Relaxed structures from a DFT study of these cases:
- the reaction C4H10O3P* + H2O → BuPO3H2 + OH* at a full inhibitor layer of butylphosphonic acid (bound by BuPO3H2 → PC4H10O3* + ½ H2; 5.4 per nm²) on bare W(110)
- H2O adsorbed on a full inhibitor layer of butylphosphonic acid (bound by BuPO3H2 → PC4H10O3* + ½ H2; 5.4 per nm²) on bare W(110)

They can include metastable forms and reference structures, such as a clean host or a free molecule. Learned potentials proposed many of the starting structures, and made any amorphous part.

A slab (C28H71O22P7W84), relaxed in r2SCAN+rVV10 with the first 42 atoms held:
212
Lattice="12.9382 0 0 -5.9863 11.47 0 0 0 32.5" pbc="T T F"
W 3.862 0.273 6
W 11.586 0.819 6
W 6.373 1.365 6
W 1.159 1.912 6
W 8.883 2.458 6
W 3.669 3.004 6
W -1.545 3.55 6
W 6.179 4.096 6
W 0.965 4.643 6
W 8.69 5.189 6
W 3.476 5.735 6
W -1.738 6.281 6
W 5.986 6.827 6
W 0.772 7.374 6
W 8.497 7.92 6
W 3.283 8.466 6
W -1.931 9.012 6
W 5.793 9.558 6
W 0.579 10.104 6
W -4.635 10.651 6
W 3.09 11.197 6
W 0 0 8.235
W 7.724 0.546 8.235
W 2.51 1.092 8.235
W 10.235 1.639 8.235
W 5.021 2.185 8.235
W -0.193 2.731 8.235
W 7.531 3.277 8.235
W 2.317 3.823 8.235
W 10.042 4.37 8.235
W 4.828 4.916 8.235
W -0.386 5.462 8.235
W 7.338 6.008 8.235
W 2.124 6.554 8.235
W -3.09 7.101 8.235
W 4.635 7.647 8.235
W -0.579 8.193 8.235
W 7.145 8.739 8.235
W 1.931 9.285 8.235
W -3.283 9.832 8.235
W 4.441 10.378 8.235
W -0.772 10.924 8.235
W -1.937 9.015 10.449
W -4.64 10.664 10.441
W 3.862 0.281 10.474
W 11.583 0.801 10.484
W 6.371 1.373 10.482
W 1.162 1.922 10.458
W 8.905 2.468 10.471
W 3.671 3.014 10.48
W -1.548 3.522 10.462
W 6.187 4.104 10.486
W 0.97 4.646 10.473
W 8.693 5.178 10.486
W 3.484 5.752 10.479
W -1.729 6.271 10.46
W 5.972 6.805 10.464
W 0.784 7.397 10.461
W 8.486 7.898 10.452
W 3.291 8.486 10.493
W 5.784 9.533 10.452
W 0.565 10.103 10.461
W 3.089 11.204 10.483
W -0.391 5.441 12.549
W 7.122 8.728 12.549
W 7.694 0.551 12.589
W 2.355 3.838 12.63
W -3.054 7.122 12.639
W -3.33 9.804 12.583
W 6.946 11.434 12.562
W 2.514 1.059 12.668
W 10.245 1.635 12.725
W 5.001 2.202 12.683
W -0.16 2.694 12.677
W 7.548 3.269 12.685
W 10.064 4.364 12.707
W 4.855 4.944 12.728
W 7.392 6.004 12.714
W 2.079 6.582 12.658
W 4.635 7.652 12.723
W -0.589 8.187 12.667
W 1.906 9.331 12.671
W -0.813 10.93 12.663
W 4.452 10.372 12.854
O 2.606 0.783 14.835
O 9.986 1.571 14.782
O 7.453 3.152 14.778
O 9.965 4.644 14.844
O 5.026 5.087 14.837
O 7.726 5.942 14.793
O -3.028 7.182 14.799
O 4.583 7.575 14.815
O -0.461 8.118 14.781
O 1.819 9.275 14.83
O 4.327 10.305 14.762
O 5.01 2.305 14.879
O 0.149 2.594 14.866
O 1.685 6.75 14.87
O -3.359 9.745 14.876
O -1.111 10.916 14.903
O 2.477 3.679 14.985
H 3.218 3.04 15.131
H -3.036 8.809 15.067
H 3.494 9.906 15.076
P 9.18 5.912 15.279
P 0.972 8.097 15.3
P -2.566 11.07 15.332
H 6.209 0.167 15.354
H 0.96 5.667 15.378
O 6.958 0.81 15.523
P 6.416 2.307 15.48
H -0.355 1.262 15.652
P 1.056 3.467 15.69
P 4.776 6.335 15.677
H 10.452 3.647 15.942
O 0.492 4.883 15.896
H 2.715 6.291 15.974
P 10.562 1.51 16.162
O 11.962 0.809 16.279
H 6.824 7.138 16.401
O 3.49 6.116 16.575
O 10.706 2.991 16.677
H 8.559 0.617 16.947
C 6.029 6.618 16.928
H 7.463 9.155 16.851
H -1.599 5.395 17.039
H 5.008 9.142 17.007
C 9.218 5.883 17.08
C 0.92 8.062 17.109
C -2.745 11.117 17.112
H 1.625 1.735 17.178
C 6.405 2.895 17.183
H 5.781 3.792 17.175
H 6.438 5.647 17.2
C 1.29 2.765 17.307
H 1.454 10.132 17.312
H 3.946 11.074 17.349
H -3.825 11.212 17.268
H 3.696 0.583 17.447
C 9.57 0.634 17.356
H 7.435 3.23 17.352
H 8.702 4.961 17.372
H 1.26 7.079 17.442
H -0.133 8.135 17.389
H 8.618 6.711 17.465
H 2.796 9.028 17.501
H -2.711 9.019 17.566
H 0.276 2.715 17.72
C -2.314 5.907 17.685
H 6.936 10.585 17.713
H -1.968 6.943 17.751
C 1.742 9.175 17.757
C 6.978 9.497 17.77
H -1.154 9.816 17.751
H 3.231 3.565 17.857
C 5.577 8.914 17.917
C -2.228 9.939 17.918
H 6.494 1.003 18.236
C 2.203 3.556 18.239
C 5.584 7.407 18.159
H 4.911 1.767 18.26
C 5.985 1.971 18.318
H 1.893 4.606 18.254
H 4.601 7.062 18.482
H 7.609 9.211 18.619
H 9.226 2.258 18.727
C 9.588 1.227 18.766
H 5.064 9.404 18.754
H 11.641 1.847 18.912
H 10.312 4.223 18.957
H -0.183 4.787 19.023
H 6.281 7.188 18.979
C -2.287 5.259 19.065
C 1.584 9.252 19.273
H 11.361 0.198 19.43
H 8.866 0.673 19.377
C -2.506 10.124 19.408
C 10.943 1.21 19.464
H 0.534 9.455 19.515
H -3.531 10.492 19.535
H 2.149 10.117 19.636
H 2.66 2.01 19.669
C 6.285 2.6 19.676
H 7.357 2.812 19.741
C 2.169 2.991 19.657
H 5.784 3.573 19.733
C -0.9 5.276 19.687
H 9.933 5.756 19.728
H 1.527 7.113 19.68
H -0.553 6.3 19.844
H 3.122 7.838 19.849
H -1.849 10.91 19.797
H 1.127 2.811 19.943
H -3.032 8.078 19.869
C 2.055 8.008 20.015
H -1.323 8.435 20.091
C -2.329 8.843 20.209
H 3.839 4.177 20.378
C 2.816 3.927 20.668
H -0.874 4.763 20.651
H 2.257 4.864 20.733
H 6.358 0.751 20.803
H 4.784 1.549 20.836
C 5.862 1.725 20.845
C 10.841 1.688 20.906
H 10.418 2.695 20.952
H 1.895 8.102 21.091
H -2.499 9.006 21.275
H 11.818 1.714 21.393
H 10.193 1.031 21.491
H 2.849 3.485 21.665
H 6.113 2.187 21.802

A slab (C28H71O22P7W84), relaxed in r2SCAN+rVV10 with the first 42 atoms held:
212
Lattice="12.9382 0 0 -5.9863 11.47 0 0 0 32.5" pbc="T T F"
W 3.862 0.273 6
W 11.586 0.819 6
W 6.373 1.366 6
W 1.159 1.912 6
W 8.883 2.458 6
W 3.669 3.004 6
W -1.545 3.55 6
W 6.18 4.096 6
W 0.966 4.643 6
W 8.69 5.189 6
W 3.476 5.735 6
W -1.738 6.281 6
W 5.986 6.827 6
W 0.772 7.374 6
W 8.497 7.92 6
W 3.283 8.466 6
W -1.931 9.012 6
W 5.793 9.558 6
W 0.579 10.104 6
W -4.635 10.651 6
W 3.09 11.197 6
W 0 0 8.235
W 7.724 0.546 8.235
W 2.51 1.092 8.235
W 10.235 1.639 8.235
W 5.021 2.185 8.235
W -0.193 2.731 8.235
W 7.531 3.277 8.235
W 2.317 3.823 8.235
W 10.042 4.37 8.235
W 4.828 4.916 8.235
W -0.386 5.462 8.235
W 7.338 6.008 8.235
W 2.124 6.554 8.235
W -3.09 7.1 8.235
W 4.635 7.647 8.235
W -0.579 8.193 8.235
W 7.145 8.739 8.235
W 1.931 9.285 8.235
W -3.283 9.832 8.235
W 4.442 10.378 8.235
W -0.772 10.924 8.235
W -1.93 9.013 10.444
W 3.864 0.285 10.469
W 11.599 0.837 10.463
W 6.377 1.375 10.483
W 1.159 1.913 10.468
W 8.903 2.476 10.471
W 3.676 3.013 10.486
W -1.548 3.523 10.465
W 6.187 4.111 10.491
W 0.97 4.64 10.477
W 8.691 5.18 10.489
W 3.485 5.747 10.482
W -1.731 6.268 10.46
W 5.975 6.815 10.471
W 0.782 7.394 10.464
W 8.482 7.898 10.454
W 3.269 8.457 10.452
W 5.778 9.541 10.47
W 0.566 10.102 10.462
W -4.642 10.659 10.452
W 3.085 11.201 10.474
W 4.386 10.369 12.548
W 7.694 0.556 12.589
W 2.348 3.827 12.632
W -0.389 5.431 12.551
W -3.055 7.12 12.629
W 7.093 8.738 12.616
W -3.279 9.804 12.553
W -5.969 11.445 12.623
W 2.518 1.045 12.678
W 10.248 1.631 12.71
W 5.003 2.206 12.683
W -0.168 2.663 12.701
W 7.546 3.271 12.697
W 10.062 4.351 12.714
W 4.854 4.963 12.734
W 7.39 6.033 12.719
W 2.091 6.587 12.655
W 4.607 7.671 12.731
W -0.576 8.181 12.665
W 1.924 9.331 12.705
W -0.796 10.935 12.666
O 6.88 10.077 14.291
O 9.954 1.274 14.794
O 7.444 3.151 14.797
O 9.957 4.659 14.84
O 5.026 5.156 14.845
O 7.717 5.951 14.804
O -3.032 7.193 14.806
O 4.63 7.662 14.819
O -0.46 8.094 14.773
O 1.823 9.261 14.829
H -5.257 10.136 14.83
O 2.619 0.758 14.852
O 4.989 2.338 14.895
O 0.154 2.557 14.895
O 1.687 6.732 14.868
O -3.34 9.731 14.879
O -1.086 10.9 14.904
O 2.48 3.675 14.98
H 3.241 3.06 15.137
H -3.04 8.773 15.051
P 9.171 5.925 15.284
P 0.976 8.088 15.293
P -2.535 11.054 15.34
H 6.179 0.193 15.397
H 0.968 5.66 15.373
P 6.387 2.341 15.515
O 6.905 0.844 15.628
H -0.403 1.238 15.724
P 1.062 3.456 15.69
P 4.796 6.412 15.68
H 10.333 3.614 15.842
O 0.484 4.869 15.878
H 2.731 6.336 15.955
P 10.49 1.444 16.183
O 11.917 0.806 16.37
H 6.837 7.228 16.419
O 10.562 2.95 16.592
O 3.507 6.205 16.572
C 6.049 6.685 16.936
H 8.498 0.595 17.032
H -1.613 5.341 17.022
H 5.056 9.187 17.039
C 9.22 5.88 17.083
C 0.914 8.04 17.102
H 7.554 9.141 17.08
C -2.694 11.091 17.123
H 1.712 1.763 17.187
C 6.369 2.971 17.204
H 5.769 3.883 17.177
H 6.471 5.714 17.186
C 1.327 2.777 17.313
H 1.311 10.141 17.315
H -3.76 11.265 17.301
C 9.517 0.611 17.422
H 7.407 3.278 17.38
H 8.694 4.963 17.37
H 1.32 7.082 17.434
H -0.143 8.037 17.375
H 3.877 11.046 17.442
H 3.823 0.516 17.461
H 8.636 6.714 17.482
H 2.716 9.123 17.508
H -2.816 8.994 17.571
H 0.319 2.679 17.733
C -2.307 5.876 17.674
H -1.936 6.904 17.727
H -1.198 9.663 17.715
H 3.232 3.668 17.841
C 1.654 9.202 17.759
H 6.945 10.628 17.791
C 6.984 9.546 17.922
C -2.252 9.871 17.911
C 5.581 8.953 17.973
C 2.21 3.617 18.232
H 1.852 4.651 18.238
C 5.593 7.44 18.185
H 6.379 1.076 18.253
H 4.832 1.912 18.288
C 5.915 2.066 18.342
H 4.61 7.084 18.494
C 9.563 1.242 18.815
H 9.186 2.267 18.753
H 7.534 9.319 18.841
H 5.018 9.426 18.787
H 11.605 1.905 18.907
H 10.286 4.213 18.963
H -0.197 4.686 18.988
H 6.286 7.207 19.004
C -2.279 5.238 19.057
C 1.479 9.256 19.275
C -2.475 10.075 19.409
H 11.371 0.26 19.457
H 8.861 0.697 19.458
C 10.932 1.263 19.484
H 0.414 9.364 19.51
H 1.963 10.165 19.649
H -3.458 10.536 19.561
H 2.743 2.106 19.67
C 6.25 2.67 19.703
C 2.212 3.066 19.654
C -0.881 5.215 19.654
H -2.97 5.762 19.728
H 1.604 7.118 19.663
H 7.329 2.845 19.758
H 5.78 3.656 19.78
H -0.49 6.227 19.784
H -1.739 10.796 19.783
H 3.128 7.976 19.853
H -3.187 8.091 19.881
H 1.181 2.845 19.953
C 2.05 8.052 20.011
H -1.444 8.273 20.047
C -2.4 8.779 20.2
H 3.831 4.343 20.337
C 2.829 4.038 20.649
H -0.857 4.721 20.628
H 2.223 4.944 20.724
H 6.296 0.808 20.809
H 4.734 1.628 20.855
C 5.815 1.789 20.864
C 10.852 1.763 20.92
H 10.412 2.763 20.961
H 1.872 8.12 21.087
H -2.518 8.952 21.271
H 11.838 1.815 21.385
H 10.229 1.103 21.53
H 2.908 3.602 21.647
H 6.075 2.235 21.826
